Relaxed structures: Pbcn MgNb2O6(010) on R-3c Al2O3(01-12)

1 cell of MgNb2O6(010) on 3 of Al2O3(01-12), with [001] along [01-1-1]; the film is strained by +2.0% and +0.6% in the plane and −0.9% along its normal. The learned potential PET-MAD placed the film on the substrate, for up to three pairs of terminations. DFT then relaxed up to 6 Å on each side of the interface, with the rest of the substrate held and the rest of the film rigid, and the same atoms of each slab alone.

The strained slab of Pbcn MgNb2O6(010) alone (14 Mg, 28 Nb and 84 O atoms), relaxed in r2SCAN+rVV10:
126
Lattice="0 5.1145 0 -14.2472 0 0 0 0 32" pbc="T T F"
O -0.252 1.601 6.584
O -11.652 3.917 6.587
O -4.74 1.14 6.81
O -9.543 1.228 6.789
O -2.361 4.29 6.788
O -7.163 4.377 6.81
Mg -5.952 2.759 7.316
Nb -10.723 2.679 7.447
Nb -1.181 2.838 7.445
Nb -8.26 0.217 7.856
Nb -3.643 0.186 7.855
Mg -13.074 0.2 7.969
O -11.995 1.796 8.399
O -7.317 1.827 8.368
O -2.485 1.792 8.362
O -14.156 3.72 8.398
O -9.418 3.726 8.363
O -4.587 3.69 8.367
O -9.445 1.127 9.64
O -4.609 1.123 9.559
O -0.021 1.079 9.576
O -11.881 4.436 9.577
O -7.294 4.395 9.559
O -2.458 4.39 9.64
Mg -13.075 2.758 9.905
Nb -3.707 2.727 10.021
Nb -8.196 2.79 10.022
Nb -10.787 0.199 10.73
Nb -1.115 0.203 10.729
Mg -5.951 0.201 10.846
O -7.074 1.935 11.146
O -2.31 1.882 11.092
O -9.593 3.635 11.093
O -4.828 3.582 11.146
O -11.714 1.812 11.186
O -0.189 3.704 11.185
O -4.82 1.018 12.42
O -0.19 1.133 12.379
O -11.712 4.385 12.381
O -7.085 4.496 12.421
O -9.605 1.05 12.485
O -2.297 4.466 12.484
Mg -5.952 2.759 12.704
Nb -10.804 2.753 12.808
Nb -1.099 2.762 12.808
Nb -8.228 0.191 13.562
Nb -3.675 0.209 13.559
Mg -13.075 0.202 13.668
O -11.953 1.941 13.944
O -2.479 1.9 13.882
O -14.199 3.577 13.943
O -9.425 3.612 13.885
O -7.314 1.825 13.991
O -4.59 3.691 13.993
O -14.201 1.02 15.241
O -4.589 1.134 15.194
O -7.314 4.383 15.195
O -11.952 4.498 15.243
O -9.426 1.057 15.3
O -2.476 4.456 15.3
Mg -13.076 2.759 15.518
Nb -8.228 2.749 15.623
Nb -3.675 2.767 15.624
Nb -10.803 0.195 16.378
Nb -1.1 0.205 16.377
Mg -5.952 0.201 16.482
O -2.297 1.908 16.7
O -9.607 3.608 16.7
O -11.713 1.827 16.808
O -7.086 1.94 16.765
O -4.817 3.575 16.768
O -0.19 3.69 16.806
O -0.19 1.133 18.012
O -11.712 4.385 18.013
O -4.82 1.018 18.053
O -9.605 1.05 18.118
O -7.085 4.496 18.053
O -2.297 4.466 18.117
Mg -5.952 2.759 18.337
Nb -10.804 2.753 18.441
Nb -1.099 2.762 18.44
Nb -8.228 0.191 19.194
Nb -3.675 0.209 19.192
Mg -13.075 0.202 19.301
O -2.479 1.9 19.515
O -9.425 3.612 19.517
O -7.314 1.825 19.623
O -11.953 1.941 19.577
O -14.199 3.577 19.576
O -4.59 3.691 19.625
O -4.597 1.148 20.812
O -7.304 4.368 20.812
O -14.193 1.024 20.857
O -9.437 1.071 20.907
O -2.464 4.445 20.906
O -11.958 4.492 20.857
Mg -13.077 2.759 21.164
Nb -8.227 2.759 21.276
Nb -3.676 2.757 21.276
Nb -10.827 0.236 21.969
Nb -1.078 0.167 21.97
Mg -5.952 0.199 22.095
O -2.317 1.845 22.354
O -7.133 1.881 22.419
O -4.767 3.635 22.423
O -9.585 3.675 22.355
O -11.736 1.83 22.451
O -0.168 3.689 22.452
O -0.201 1.136 23.641
O -9.598 1.17 23.64
O -4.87 1.165 23.608
O -7.035 4.347 23.605
O -11.704 4.382 23.639
O -2.305 4.351 23.642
Nb -1.149 2.734 24.144
Nb -10.758 2.781 24.144
Mg -5.953 2.756 24.087
Nb -8.285 0.141 24.56
Nb -3.622 0.256 24.564
Mg -13.077 0.2 24.67
O -2.431 1.705 25.218
O -11.852 1.817 25.185
O -0.058 3.7 25.185
O -9.477 3.814 25.221
O -7.325 1.4 25.378
O -4.582 4.114 25.382
